Relaxed structures: Fm-3m Cu(111) on Pnma Ca2Ge(100)

8 cells of Cu(111) on 1 of Ca2Ge(100), with [10-1] along [010]; the film is strained by +2.9% and −4.5% in the plane and +0.7% along its normal. The learned potential PET-MAD placed the film on the substrate, for up to three pairs of terminations. DFT then relaxed up to 6 Å on each side of the interface, with the rest of the substrate held and the rest of the film rigid, and the same atoms of each slab alone.

The interface (Ca24Cu48Ge12), relaxed in r2SCAN+rVV10:
84
Lattice="4.8228 0 0 0 8.9986 0 0 0 48" pbc="T T F"
Ca 1.204 7.314 7.237
Ca 1.201 3.648 7.71
Ge 3.615 5.561 8.332
Ge 1.206 0.964 8.804
Ca 3.618 8.479 9.43
Ca 3.62 2.901 10.316
Ca 1.208 6.122 10.683
Ca 1.205 0.69 11.771
Ge 3.617 8.071 12.424
Ge 1.206 3.572 12.477
Ca 3.617 5.186 13.179
Ca 3.617 1.605 14.214
Ca 1.206 7.394 14.495
Ca 1.206 3.813 15.529
Ge 3.617 5.427 16.232
Ge 1.206 0.927 16.285
Ca 3.617 8.312 16.987
Ca 3.617 2.895 18.021
Ca 1.206 6.104 18.303
Ca 1.206 0.687 19.337
Ge 3.617 8.071 20.039
Ge 1.206 3.572 20.093
Ca 3.617 5.186 20.795
Ca 3.617 1.605 21.829
Ca 1.206 7.394 22.11
Ca 1.206 3.813 23.145
Ge 3.617 5.427 23.847
Ge 1.207 0.926 23.912
Ca 3.619 8.315 24.687
Ca 3.618 2.813 25.424
Ca 1.205 6.075 25.873
Ca 1.214 0.476 27.128
Ge 1.209 3.511 27.532
Ge 3.625 8.093 27.708
Ca 3.614 5.304 28.22
Ca 3.631 2.007 28.572
Cu 2.492 8.425 30.205
Cu 0.06 8.431 30.267
Cu 1.265 1.73 30.458
Cu 1.286 6.19 30.545
Cu 0.089 3.94 30.566
Cu 2.487 3.93 30.617
Cu 3.698 6.232 30.724
Cu 3.679 1.578 30.98
Cu 1.3 0.269 32.416
Cu 1.288 4.795 32.649
Cu 0.104 7.039 32.629
Cu 2.479 7.042 32.627
Cu 2.468 2.545 32.733
Cu 0.106 2.552 32.713
Cu 3.703 4.765 32.665
Cu 3.71 0.143 32.754
Cu 0.097 1.095 34.701
Cu 2.494 1.089 34.708
Cu 1.29 3.369 34.749
Cu 3.703 3.356 34.746
Cu 0.087 5.61 34.711
Cu 2.495 5.61 34.708
Cu 1.292 7.879 34.674
Cu 3.704 7.811 34.758
Cu 1.292 1.931 36.785
Cu 3.704 1.931 36.785
Cu 0.087 4.181 36.785
Cu 2.498 4.181 36.785
Cu 1.292 6.431 36.785
Cu 3.704 6.431 36.785
Cu 0.087 8.68 36.785
Cu 2.498 8.68 36.785
Cu 1.29 0.498 38.826
Cu 3.702 0.498 38.826
Cu 0.085 2.748 38.826
Cu 2.496 2.748 38.826
Cu 1.29 4.998 38.826
Cu 3.702 4.998 38.826
Cu 0.085 7.247 38.826
Cu 2.496 7.247 38.826
Cu 0.086 1.313 40.862
Cu 2.498 1.313 40.862
Cu 1.292 3.563 40.862
Cu 3.703 3.563 40.862
Cu 0.086 5.813 40.862
Cu 2.498 5.813 40.862
Cu 1.292 8.062 40.862
Cu 3.703 8.062 40.862

The strained slab of Fm-3m Cu(111) alone (Cu48), relaxed in r2SCAN+rVV10:
48
Lattice="4.8228 0 0 0 8.9986 0 0 0 24" pbc="T T F"
Cu 1.294 1.718 6.87
Cu 3.705 1.717 6.871
Cu 0.088 3.967 6.871
Cu 2.5 3.968 6.87
Cu 1.295 6.216 6.871
Cu 3.706 6.217 6.87
Cu 0.088 8.466 6.871
Cu 2.5 8.466 6.87
Cu 1.294 0.29 8.907
Cu 3.705 0.29 8.908
Cu 0.088 2.539 8.908
Cu 2.499 2.54 8.907
Cu 1.293 4.789 8.908
Cu 3.704 4.79 8.907
Cu 0.089 7.039 8.908
Cu 2.501 7.04 8.907
Cu 0.088 1.118 10.965
Cu 2.499 1.118 10.964
Cu 1.294 3.367 10.964
Cu 3.705 3.367 10.964
Cu 0.086 5.617 10.964
Cu 2.498 5.617 10.964
Cu 1.293 7.867 10.964
Cu 3.705 7.867 10.964
Cu 1.293 1.942 13.022
Cu 3.705 1.942 13.022
Cu 0.088 4.192 13.022
Cu 2.499 4.192 13.022
Cu 1.293 6.442 13.022
Cu 3.705 6.442 13.022
Cu 0.088 8.691 13.022
Cu 2.499 8.691 13.022
Cu 1.291 0.51 15.062
Cu 3.703 0.51 15.062
Cu 0.086 2.759 15.062
Cu 2.497 2.759 15.062
Cu 1.291 5.009 15.062
Cu 3.703 5.009 15.062
Cu 0.086 7.258 15.062
Cu 2.497 7.258 15.062
Cu 0.087 1.325 17.099
Cu 2.498 1.325 17.099
Cu 1.293 3.574 17.099
Cu 3.704 3.574 17.099
Cu 0.087 5.824 17.099
Cu 2.498 5.824 17.099
Cu 1.293 8.074 17.099
Cu 3.704 8.074 17.099
